Relaxed structures: Ca(111) on W-ended WC(0001) (tungsten carbide structure)

The metal film is strained to fit the substrate, and the learned potential PET-MAD placed it. DFT then relaxed the substrate's upper half and the film's two nearest planes, with the rest of the film rigid.

The substrate's slab alone (39 C and 39 W atoms), relaxed in r2SCAN+rVV10:
78
Lattice="-10.1734 2.5173 0 -7.2667 -7.5518 0 0 0 30.3106" pbc="T T F"
C -8.727 -6.712 5.5
C -15.993 -4.195 5.5
C -13.087 -4.195 5.5
C -10.18 -4.195 5.5
C -7.273 -4.195 5.5
C -4.367 -4.195 5.5
C -11.633 -1.677 5.5
C -8.727 -1.677 5.5
C -5.82 -1.677 5.5
C -2.913 -1.677 5.5
C -10.18 0.84 5.5
C -7.273 0.84 5.5
C -4.367 0.84 5.5
W -14.537 -5.033 6.59
W -11.63 -5.033 6.59
W -8.723 -5.033 6.59
W -5.817 -5.033 6.59
W -13.083 -2.516 6.59
W -10.177 -2.516 6.59
W -7.27 -2.516 6.59
W -4.363 -2.516 6.59
W -11.63 0.001 6.59
W -8.723 0.001 6.59
W -5.817 0.001 6.59
W -2.91 0.001 6.59
W -0.003 0.001 6.59
C -8.72 -6.713 8.089
C -15.987 -4.196 8.089
C -13.08 -4.196 8.089
C -10.173 -4.196 8.089
C -7.267 -4.196 8.089
C -4.36 -4.196 8.089
C -11.627 -1.678 8.089
C -8.72 -1.678 8.089
C -5.813 -1.678 8.089
C -2.907 -1.678 8.089
C -10.173 0.839 8.089
C -7.267 0.839 8.089
C -4.36 0.839 8.089
W -14.535 -5.035 9.461
W -11.628 -5.035 9.461
W -8.721 -5.035 9.461
W -5.815 -5.035 9.461
W -13.081 -2.518 9.461
W -10.175 -2.518 9.461
W -7.268 -2.518 9.461
W -4.361 -2.518 9.461
W -11.628 0 9.461
W -8.721 0 9.461
W -5.815 0 9.461
W -2.908 -0.001 9.461
W -0.001 -0.001 9.461
C -8.722 -6.713 10.905
C -15.988 -4.196 10.905
C -13.082 -4.196 10.905
C -10.175 -4.196 10.905
C -7.268 -4.196 10.905
C -4.362 -4.196 10.905
C -11.628 -1.679 10.905
C -8.722 -1.679 10.905
C -5.815 -1.679 10.905
C -2.908 -1.679 10.905
C -10.175 0.839 10.905
C -7.268 0.839 10.905
C -4.361 0.839 10.905
W -14.535 -5.035 12.259
W -11.628 -5.035 12.259
W -8.722 -5.035 12.259
W -5.815 -5.035 12.259
W -13.082 -2.518 12.259
W -10.175 -2.518 12.259
W -7.268 -2.518 12.259
W -4.362 -2.518 12.259
W -11.628 -0.001 12.259
W -8.722 -0.001 12.259
W -5.815 -0.001 12.259
W -2.908 -0.001 12.259
W -0.001 -0.001 12.259

The strained film alone (28 Ca atoms), relaxed in r2SCAN+rVV10:
28
Lattice="-10.1734 2.5173 0 -7.2667 -7.5518 0 0 0 30.3106" pbc="T T F"
Ca -9.882 -6.601 14.655
Ca -16.111 -3.725 14.655
Ca -12.166 -3.365 14.655
Ca -8.222 -3.005 14.655
Ca -4.277 -2.646 14.655
Ca -10.505 0.231 14.655
Ca -6.56 0.591 14.655
Ca -11.953 -5.652 17.79
Ca -8.008 -5.293 17.79
Ca -14.236 -2.416 17.79
Ca -10.292 -2.056 17.79
Ca -6.347 -1.697 17.79
Ca -2.402 -1.337 17.79
Ca -8.631 1.54 17.79
Ca -14.032 -4.697 21.002
Ca -10.088 -4.337 21.002
Ca -6.143 -3.977 21.002
Ca -12.371 -1.101 21.002
Ca -8.427 -0.741 21.002
Ca -4.482 -0.381 21.002
Ca -0.537 -0.022 21.002
Ca -9.88 -6.614 24.205
Ca -16.108 -3.738 24.205
Ca -12.164 -3.378 24.205
Ca -8.219 -3.018 24.205
Ca -4.274 -2.659 24.205
Ca -10.503 0.218 24.205
Ca -6.558 0.578 24.205
